Relaxed surfaces of SrRu3O6 (C2/m)

Miller indices refer to the conventional cell with roughly a = 5.2 Å, b = 8.9 Å, c = 6.0 Å, beta = 106.7°. A slab's termination, or an adsorbate's site, needn't be the most stable one. Unless it was free, the lattice is the bulk crystal's, which may come from another functional.

A (001) slab (24 O, 12 Ru and 4 Sr atoms, net moment 16 μB), relaxed in r2SCAN:
40
Lattice="5.1231 0 0 0 8.9785 0 0 0 27.1518" pbc="T T F"
Sr 0.972 0 8.147
O 0.041 1.613 9.513
O 2.606 2.955 9.474
O 0.116 4.489 9.5
O 2.606 6.023 9.474
O 0.041 7.366 9.513
O 2.78 0 9.585
Ru 1.839 4.489 10.545
Ru 1.791 1.521 10.639
Ru 4.287 3.091 10.579
Ru 4.287 5.888 10.579
Ru 1.791 7.457 10.639
Ru 4.495 0 10.667
O 3.554 1.516 11.675
O 0.893 3.032 11.659
O 0.893 5.946 11.659
O 3.554 7.462 11.675
O 1.053 0 11.819
O 3.461 4.489 11.832
Sr 2.87 0 13.568
Sr 0.171 4.489 13.583
O 4.702 0 15.32
O 1.987 4.489 15.333
O 2.147 1.457 15.493
O 4.609 2.973 15.477
O 4.609 6.006 15.477
O 2.147 7.522 15.493
Ru 1.249 2.968 16.512
Ru 3.669 4.489 16.485
Ru 1.249 6.01 16.512
Ru 1.202 0 16.607
Ru 3.876 1.399 16.572
Ru 3.876 7.58 16.572
O 2.999 2.877 17.639
O 0.261 4.489 17.567
O 2.999 6.102 17.639
O 2.925 0 17.652
O 0.434 1.534 17.677
O 0.434 7.444 17.677
Sr 2.068 4.489 19.005

A (001) slab (12 O, 6 Ru and 2 Sr atoms, net moment 8.7 μB), relaxed in r2SCAN with the first 7 atoms held:
20
Lattice="5.1686 0 0 2.6297 4.4497 0 0 0 25.3828" pbc="T T F"
Sr 3.78 2.433 11.807
O 2.879 4.012 13.576
O 2.851 0.977 13.661
O 5.507 2.492 13.661
Ru 4.587 1.019 14.745
Ru 2.067 2.53 14.745
Ru 4.569 3.958 14.745
O 1.191 0.931 7.786
O 3.792 2.413 7.822
O 6.391 3.898 7.786
Ru 2.902 0.923 8.819
Ru 5.527 2.421 8.819
Ru 2.934 3.917 8.817
O 4.623 0.956 9.954
O 2.074 2.428 9.956
O 4.653 3.9 9.956
O 1.176 1.095 15.877
O 6.257 3.995 15.877
O 3.777 2.439 15.979
Sr 2.854 4.056 17.398

A (131) slab (36 O, 18 Ru and 6 Sr atoms, net moment 18 μB), relaxed in r2SCAN:
60
Lattice="7.427 0 0 -3.9953 8.2116 0 0 0 26.9149" pbc="T T F"
O 1.505 5.24 7.648
O 2.618 8.053 7.667
O 0.409 2.455 7.759
Ru 3.163 6.161 7.823
O 3.94 4.179 7.918
O -2.384 6.898 8.01
Ru 0.961 0.59 8.099
Sr 5.354 1.942 8.116
Ru 2.116 3.375 8.101
O 2.846 1.397 8.17
O 3.117 5.935 9.768
O 1.901 3.087 10.026
Ru 3.726 3.994 9.964
Sr 0.587 5.399 9.971
O 0.711 0.505 10.056
Ru -2.494 6.817 10.064
Ru 2.624 1.199 10.218
O -1.871 4.861 10.167
O 4.448 2.057 10.386
O -0.609 7.521 10.468
O 3.719 3.998 12.007
O -2.479 6.649 12.116
Ru -1.795 4.751 12.235
O 2.731 1.206 12.265
Ru 4.532 2.162 12.423
O -0.981 2.89 12.429
O 0.061 5.604 12.421
Ru -0.59 7.51 12.509
Sr 0.296 0.652 12.578
O 5.228 0.267 12.673
O -1.801 5.014 14.242
Sr 3.131 4.629 14.337
Ru 0.021 5.982 14.406
O 4.408 2.391 14.485
Ru -1.105 3.119 14.492
O -0.629 7.888 14.494
Ru 5.222 0.53 14.679
O 0.696 4.075 14.65
O 1.91 6.844 14.799
O -0.292 1.283 14.908
O 0.041 5.972 16.447
O -1.021 3.224 16.529
O 5.298 0.419 16.748
Ru 0.802 4.081 16.697
O 1.526 2.193 16.889
O 2.716 4.776 16.859
Ru 1.926 6.675 16.851
Sr -1.155 8.094 16.944
Ru -0.3 1.287 16.951
O 3.742 7.558 17.147
O 0.581 3.883 18.745
Ru 1.311 1.906 18.814
Sr 5.5 3.339 18.799
Ru 2.466 4.691 18.816
O 1.815 6.594 18.905
O -0.513 1.102 18.997
Ru 3.695 7.331 19.092
O 3.018 2.826 19.156
O 4.241 5.439 19.248
O 1.922 0.041 19.267

A (10-1) slab (36 O, 18 Ru and 6 Sr atoms, net moment 23.9 μB), relaxed in r2SCAN:
60
Lattice="6.7176 0 0 0 8.9785 0 0 0 27.0169" pbc="T T F"
O 5.459 0 7.654
O 5.412 3.009 7.715
O 5.412 5.97 7.715
O 1.351 0 7.907
Ru 6.68 1.505 7.897
Ru 6.68 7.474 7.897
O 1.395 3.001 8.071
O 1.395 5.977 8.071
Sr 3.479 4.489 8.231
Ru 6.682 4.489 8.159
Sr 4.401 0 9.905
O 6.498 1.573 9.85
O 6.498 7.406 9.85
Ru 1.104 0 9.952
O 6.349 4.489 10.102
Ru 1.124 3.075 10.162
Ru 1.124 5.904 10.162
O 2.449 1.541 10.277
O 2.449 7.437 10.277
O 2.575 4.489 10.537
O 1.091 0 11.998
O 1.139 2.967 12.214
O 1.139 6.012 12.214
Ru 2.492 1.456 12.339
Ru 2.492 7.522 12.339
O 3.937 0 12.398
O 3.852 2.96 12.648
Ru 2.511 4.489 12.564
Sr 5.883 4.489 12.626
O 3.852 6.018 12.648
Sr 0.325 0 14.391
O 2.356 1.529 14.369
O 2.356 7.45 14.369
Ru 3.696 0 14.453
O 2.27 4.489 14.619
Ru 3.716 3.033 14.678
Ru 3.716 5.945 14.678
O 5.069 1.523 14.802
O 5.069 7.456 14.802
O 5.116 4.489 15.019
O 3.632 0 16.479
O 3.758 2.948 16.74
O 3.758 6.03 16.74
O 6.576 0 16.915
Ru 5.083 1.415 16.854
Ru 5.083 7.564 16.854
Sr 1.806 4.489 17.112
Ru 5.104 4.489 17.065
O 6.427 2.917 17.166
O 6.427 6.062 17.166
Sr 2.729 0 18.786
Ru 6.243 0 18.858
O 4.812 1.488 18.946
O 4.812 7.49 18.946
Ru 6.245 2.985 19.12
O 4.857 4.489 19.11
Ru 6.245 5.994 19.12
O 0.796 1.481 19.302
O 0.796 7.498 19.302
O 0.749 4.489 19.363

A (11-1) slab (18 O, 9 Ru and 3 Sr atoms, net moment 4.1 μB), relaxed in r2SCAN:
30
Lattice="5.1686 0 0 -1.6135 6.5209 0 0 0 27.7989" pbc="T T F"
O 2.11 6.126 8.497
O 0.008 4.532 8.808
Ru 0.254 6.21 9.339
O 2.343 1.635 9.432
Sr 2.925 3.954 9.63
Ru 4.058 0.618 10.019
O -1.186 6.042 10.732
O -0.412 2.325 10.776
Ru 1.333 1.33 11.197
O 3.139 0.592 11.826
O 2.153 3.023 11.987
Ru 3.939 2.242 12.64
O 0.483 1.247 13.053
O -0.327 3.915 13.353
Ru 1.36 2.894 13.899
Sr 0.553 6.155 13.899
O 3.048 1.873 14.446
O 2.237 4.542 14.746
Ru 3.95 3.546 15.159
O 0.568 2.766 15.812
O -0.419 5.197 15.973
Ru 1.387 4.459 16.602
O 3.132 3.464 17.023
O 2.293 6.267 17.067
Ru 3.831 5.17 17.78
Sr -0.205 1.835 18.169
O 0.378 4.154 18.367
Ru 0.853 6.099 18.46
O 2.713 1.256 18.991
O -1.003 6.183 19.302

A (001) slab (48 O, 24 Ru and 8 Sr atoms, net moment 23.9 μB), relaxed in r2SCAN:
80
Lattice="8.9785 0 0 0 10.2462 0 0 0 27.1518" pbc="T T F"
Sr 8.868 3.84 8.081
Sr 0.107 8.963 8.081
O 2.868 2.317 9.339
O 6.106 7.44 9.339
O 5.815 2.353 9.428
O 3.16 7.476 9.428
O 8.931 2.099 9.548
O 7.319 4.701 9.519
O 0.044 7.222 9.548
O 1.655 9.824 9.519
O 1.32 4.784 9.605
O 4.369 5.003 9.57
O 7.655 9.907 9.605
O 4.605 10.126 9.57
Ru 3.03 0.662 10.544
Ru 4.295 3.191 10.459
Ru 5.944 5.785 10.544
Ru 4.679 8.315 10.459
Ru 6.124 0.734 10.581
Ru 7.307 2.937 10.612
Ru 1.489 3.017 10.645
Ru 2.851 5.857 10.581
Ru 1.667 8.06 10.612
Ru 7.486 8.14 10.645
Ru 0.192 0.476 10.731
Ru 8.782 5.599 10.731
O 4.524 1.533 11.6
O 5.793 4.022 11.567
O 2.872 4.098 11.647
O 4.451 6.656 11.6
O 3.181 9.145 11.567
O 6.102 9.221 11.647
O 8.847 3.798 11.673
O 0.127 8.921 11.673
O 7.638 1.327 11.784
O 1.337 6.45 11.784
O 1.609 1.357 11.88
O 7.366 6.48 11.88
Sr 4.421 4.94 13.449
Sr 4.553 10.063 13.449
Sr 0.064 2.288 13.659
Sr 8.911 7.411 13.659
O 6.098 0.748 15.228
O 2.877 5.871 15.228
O 3.148 0.778 15.324
O 5.826 5.901 15.324
O 4.617 3.43 15.435
O 4.358 8.553 15.435
O 0.035 0.572 15.508
O 1.613 3.13 15.462
O 7.671 3.207 15.541
O 8.94 5.695 15.508
O 1.304 8.33 15.541
O 7.362 8.253 15.462
Ru 4.681 1.63 16.378
Ru 4.293 6.753 16.378
Ru 1.635 1.371 16.527
Ru 2.997 4.211 16.464
Ru 6.157 4.292 16.496
Ru 7.34 6.494 16.527
Ru 5.978 9.334 16.464
Ru 2.818 9.415 16.496
Ru 7.519 1.443 16.565
Ru 0.19 4.037 16.649
Ru 1.455 6.566 16.565
Ru 8.785 9.16 16.649
O 0.116 2.226 17.538
O 3.165 2.444 17.504
O 8.859 7.349 17.538
O 5.809 7.567 17.504
O 4.441 0.006 17.56
O 6.144 2.527 17.589
O 4.533 5.13 17.56
O 2.83 7.65 17.589
O 7.649 4.875 17.68
O 1.326 9.999 17.68
O 1.617 4.911 17.769
O 7.357 10.034 17.769
Sr 4.596 3.388 19.027
Sr 4.378 8.511 19.027
